Relaxed structures from a DFT study of these cases:
- Al in place of one Ni atom in the top plane of the Ni-terminated δ-Ni2Si(100) surface; axes b < a < c
- Al in place of one Ni atom 0.7 Å below the Ni-terminated δ-Ni2Si(100) surface; axes b < a < c
- Al in place of one Ni atom 3.8 Å below the Ni-terminated δ-Ni2Si(100) surface; axes b < a < c
- Al in place of one Ni atom 4.4 Å below the Ni-terminated δ-Ni2Si(100) surface; axes b < a < c

They can include metastable forms, forms that only their symmetry keeps from distorting, and reference structures, such as a clean host or a free molecule. Many lattices were held, and may come from another functional. Learned potentials proposed many of the starting structures, and made any amorphous part.

A slab (1 Al, 39 Ni and 20 Si atoms), relaxed in rev-vdW-DF2 with the first 24 atoms held:
60
Lattice="7.9554 0 0 -3.4654 6.5672 0 0 0 25.6" pbc="T T F"
Ni 0.833 1.489 5.5
Ni -0.9 4.773 5.5
Ni 3.056 2.662 6.145
Ni 1.323 5.945 6.145
Si 6.811 0.446 6.372
Si 5.078 3.729 6.372
Si 2.833 0.446 6.732
Si 1.101 3.729 6.732
Ni -0.922 2.662 6.958
Ni -2.655 5.945 6.958
Ni 4.811 1.489 7.603
Ni 3.078 4.773 7.603
Ni 1.412 1.794 8.006
Ni -0.321 5.078 8.006
Ni 7.145 0.622 8.652
Ni 5.412 3.905 8.652
Si 3.39 2.838 8.878
Si 1.657 6.122 8.878
Si -0.588 2.838 9.238
Si -2.321 6.122 9.238
Ni 3.167 0.622 9.464
Ni 1.434 3.905 9.464
Ni 5.39 1.794 10.109
Ni 3.657 5.078 10.109
Ni 0.818 1.483 10.536
Ni -0.913 4.764 10.536
Ni 3.052 2.661 11.137
Ni 1.32 5.943 11.137
Si 6.806 0.445 11.396
Si 5.075 3.726 11.396
Si 2.824 0.441 11.739
Si 1.09 3.724 11.744
Ni -0.916 2.665 12.024
Ni -2.655 5.946 12.016
Ni 4.793 1.48 12.589
Ni 3.058 4.763 12.585
Ni 1.423 1.79 13.033
Ni -0.319 5.091 13.033
Ni 7.159 0.636 13.66
Ni 5.431 3.91 13.658
Si 3.404 2.847 13.914
Si 1.672 6.13 13.914
Si -0.605 2.831 14.328
Si -2.325 6.12 14.313
Ni 3.161 0.62 14.48
Ni 1.417 3.898 14.475
Ni 3.628 5.063 15.012
Ni 5.369 1.785 15.057
Ni 0.888 1.558 15.574
Ni -0.813 4.782 15.575
Ni 3.09 2.613 16.165
Ni 1.3 6.005 16.166
Si 6.831 0.404 16.549
Si 5.053 3.773 16.552
Ni -2.652 5.949 16.727
Si 2.77 0.414 16.769
Ni -0.977 2.635 16.846
Si 1.102 3.732 16.8
Ni 3.077 4.774 17.369
Al 4.846 1.511 17.657

A slab (1 Al, 39 Ni and 20 Si atoms), relaxed in rev-vdW-DF2 with the first 24 atoms held:
60
Lattice="7.9554 0 0 -3.4654 6.5672 0 0 0 25.6" pbc="T T F"
Ni 0.833 1.489 5.5
Ni -0.9 4.773 5.5
Ni 3.056 2.662 6.145
Ni 1.323 5.945 6.145
Si 6.811 0.446 6.372
Si 5.078 3.729 6.372
Si 2.833 0.446 6.732
Si 1.101 3.729 6.732
Ni -0.922 2.662 6.958
Ni -2.655 5.945 6.958
Ni 4.811 1.489 7.603
Ni 3.078 4.773 7.603
Ni 1.412 1.794 8.006
Ni -0.321 5.078 8.006
Ni 7.145 0.622 8.652
Ni 5.412 3.905 8.652
Si 3.39 2.838 8.878
Si 1.657 6.122 8.878
Si -0.588 2.838 9.238
Si -2.321 6.122 9.238
Ni 3.167 0.622 9.464
Ni 1.434 3.905 9.464
Ni 5.39 1.794 10.109
Ni 3.657 5.078 10.109
Ni 0.831 1.502 10.533
Ni -0.891 4.764 10.533
Ni 3.062 2.666 11.141
Ni 1.33 5.949 11.141
Si 6.813 0.459 11.373
Si 5.089 3.723 11.376
Si 2.835 0.448 11.747
Si 1.105 3.732 11.751
Ni -0.901 2.673 12.036
Ni -2.646 5.95 11.951
Ni 4.791 1.48 12.592
Ni 3.076 4.771 12.59
Ni 1.433 1.806 13.053
Ni -0.301 5.091 13.052
Ni 7.159 0.644 13.623
Ni 5.44 3.905 13.626
Si 3.421 2.854 13.93
Si 1.686 6.138 13.928
Si -2.313 6.126 14.201
Si -0.579 2.842 14.363
Ni 3.148 0.613 14.547
Ni 1.437 3.908 14.49
Ni 5.377 1.785 15.019
Ni 3.722 5.114 15.041
Ni 0.85 1.343 15.627
Ni -1.008 4.871 15.626
Ni 2.985 2.676 16.153
Ni 1.297 5.884 16.152
Si 5.013 3.656 16.644
Si 6.713 0.436 16.654
Ni -0.906 2.672 16.724
Si 1.1 3.733 16.838
Si 2.902 0.483 16.883
Ni 4.832 1.504 17.401
Ni 3.191 4.832 17.439
Al -2.618 5.964 17.611

A slab (1 Al, 39 Ni and 20 Si atoms), relaxed in rev-vdW-DF2 with the first 24 atoms held:
60
Lattice="7.9554 0 0 -3.4654 6.5672 0 0 0 25.6" pbc="T T F"
Ni 0.833 1.489 5.5
Ni -0.9 4.773 5.5
Ni 3.056 2.662 6.145
Ni 1.323 5.945 6.145
Si 6.811 0.446 6.372
Si 5.078 3.729 6.372
Si 2.833 0.446 6.732
Si 1.101 3.729 6.732
Ni -0.922 2.662 6.958
Ni -2.655 5.945 6.958
Ni 4.811 1.489 7.603
Ni 3.078 4.773 7.603
Ni 1.412 1.794 8.006
Ni -0.321 5.078 8.006
Ni 7.145 0.622 8.652
Ni 5.412 3.905 8.652
Si 3.39 2.838 8.878
Si 1.657 6.122 8.878
Si -0.588 2.838 9.238
Si -2.321 6.122 9.238
Ni 3.167 0.622 9.464
Ni 1.434 3.905 9.464
Ni 5.39 1.794 10.109
Ni 3.657 5.078 10.109
Ni 0.814 1.479 10.545
Ni -0.871 4.788 10.534
Ni 3.043 2.656 11.149
Si 5.098 3.74 11.202
Ni 1.346 5.958 11.155
Si 6.834 0.458 11.41
Si 2.833 0.438 11.746
Si 1.093 3.734 11.747
Ni -0.936 2.705 12.091
Ni -2.627 5.91 12.091
Ni 4.8 1.532 12.596
Ni 3.107 4.74 12.597
Ni 1.405 1.792 13.046
Ni -0.318 5.081 13.055
Ni 7.17 0.635 13.666
Al 5.485 3.944 13.684
Si 3.309 2.797 13.922
Si 1.724 6.158 13.895
Si -0.451 2.754 14.448
Si -2.312 6.282 14.448
Ni 3.224 0.61 14.503
Ni 1.455 3.96 14.503
Ni 5.393 1.894 15.021
Ni 3.74 5.027 15.021
Ni -0.819 4.814 15.563
Ni 1.03 1.593 15.722
Ni 1.373 5.972 16.126
Ni 3.142 2.708 16.174
Si 2.906 0.462 16.844
Ni -0.89 2.682 16.793
Si 1.155 3.78 16.844
Ni -2.62 5.96 16.793
Si 6.808 0.443 16.905
Si 5.069 3.724 16.987
Ni 4.859 1.487 17.454
Ni 3.103 4.813 17.454

A slab (1 Al, 39 Ni and 20 Si atoms), relaxed in rev-vdW-DF2 with the first 24 atoms held:
60
Lattice="7.9554 0 0 -3.4654 6.5672 0 0 0 25.6" pbc="T T F"
Ni 0.833 1.489 5.5
Ni -0.9 4.773 5.5
Ni 3.056 2.662 6.145
Ni 1.323 5.945 6.145
Si 6.811 0.446 6.372
Si 5.078 3.729 6.372
Si 2.833 0.446 6.732
Si 1.101 3.729 6.732
Ni -0.922 2.662 6.958
Ni -2.655 5.945 6.958
Ni 4.811 1.489 7.603
Ni 3.078 4.773 7.603
Ni 1.412 1.794 8.006
Ni -0.321 5.078 8.006
Ni 7.145 0.622 8.652
Ni 5.412 3.905 8.652
Si 3.39 2.838 8.878
Si 1.657 6.122 8.878
Si -0.588 2.838 9.238
Si -2.321 6.122 9.238
Ni 3.167 0.622 9.464
Ni 1.434 3.905 9.464
Ni 5.39 1.794 10.109
Ni 3.657 5.078 10.109
Ni 0.862 1.505 10.502
Ni -0.936 4.753 10.534
Ni 1.304 5.935 11.146
Ni 3.072 2.67 11.15
Si 6.817 0.449 11.299
Si 5.09 3.735 11.551
Si 2.825 0.434 11.749
Si 1.086 3.728 11.749
Ni -0.912 2.648 11.983
Ni -2.66 5.961 11.982
Ni 4.803 1.497 12.571
Ni 3.081 4.761 12.571
Ni 1.386 1.78 13.001
Ni -0.451 5.008 13.024
Ni 7.153 0.626 13.518
Si 3.417 2.852 13.803
Si 1.583 6.082 13.824
Si -0.702 2.825 14.29
Si -2.395 6.033 14.289
Ni 3.103 0.601 14.41
Ni 1.383 3.863 14.41
Ni 5.455 1.534 15.007
Ni 3.479 5.277 15.007
Ni -0.739 4.856 15.488
Ni 0.752 1.446 15.56
Al 5.085 3.731 15.672
Ni 2.943 2.601 16.005
Ni 1.332 5.949 16.167
Si 2.812 0.442 16.773
Si 6.771 0.424 16.828
Si 1.086 3.713 16.773
Ni -1.012 2.753 16.868
Ni -2.63 5.818 16.867
Ni 4.758 1.657 17.369
Ni 3.188 4.632 17.369
Si 5.195 3.79 18.146

A slab (1 Al, 39 Ni and 20 Si atoms), relaxed in rev-vdW-DF2 with the first 24 atoms held:
60
Lattice="7.9554 0 0 -3.4654 6.5672 0 0 0 25.6" pbc="T T F"
Ni 0.833 1.489 5.5
Ni -0.9 4.773 5.5
Ni 3.056 2.662 6.145
Ni 1.323 5.945 6.145
Si 6.811 0.446 6.372
Si 5.078 3.729 6.372
Si 2.833 0.446 6.732
Si 1.101 3.729 6.732
Ni -0.922 2.662 6.958
Ni -2.655 5.945 6.958
Ni 4.811 1.489 7.603
Ni 3.078 4.773 7.603
Ni 1.412 1.794 8.006
Ni -0.321 5.078 8.006
Ni 7.145 0.622 8.652
Ni 5.412 3.905 8.652
Si 3.39 2.838 8.878
Si 1.657 6.122 8.878
Si -0.588 2.838 9.238
Si -2.321 6.122 9.238
Ni 3.167 0.622 9.464
Ni 1.434 3.905 9.464
Ni 5.39 1.794 10.109
Ni 3.657 5.078 10.109
Ni 0.78 1.461 10.547
Ni -0.919 4.762 10.584
Ni 3.074 2.672 11.113
Ni 1.268 5.916 11.175
Si 6.767 0.422 11.399
Si 5.07 3.724 11.425
Si 2.785 0.508 11.705
Si 1.124 3.654 11.706
Ni -0.925 2.66 12.093
Ni -2.658 5.944 12.093
Ni 4.762 1.46 12.608
Ni 3.027 4.749 12.608
Ni 1.368 1.771 13.04
Al -0.558 4.954 13.115
Ni 7.124 0.611 13.653
Ni 5.329 3.862 13.709
Si 3.303 2.792 13.939
Si 1.709 6.149 13.998
Ni 3.073 0.501 14.417
Ni 1.281 3.897 14.417
Si -0.746 2.704 14.483
Si -2.521 6.068 14.484
Ni 5.23 1.718 15.093
Ni 3.504 4.988 15.093
Ni 0.869 1.509 15.598
Ni -0.943 4.75 15.608
Ni 2.978 2.622 16.156
Ni 1.205 5.884 16.181
Si 2.731 0.406 16.8
Ni -1.032 2.574 16.811
Si 1.01 3.669 16.8
Ni -2.79 5.906 16.811
Si 4.926 3.65 16.942
Si 6.608 0.34 16.996
Ni 4.674 1.431 17.496
Ni 2.952 4.695 17.496
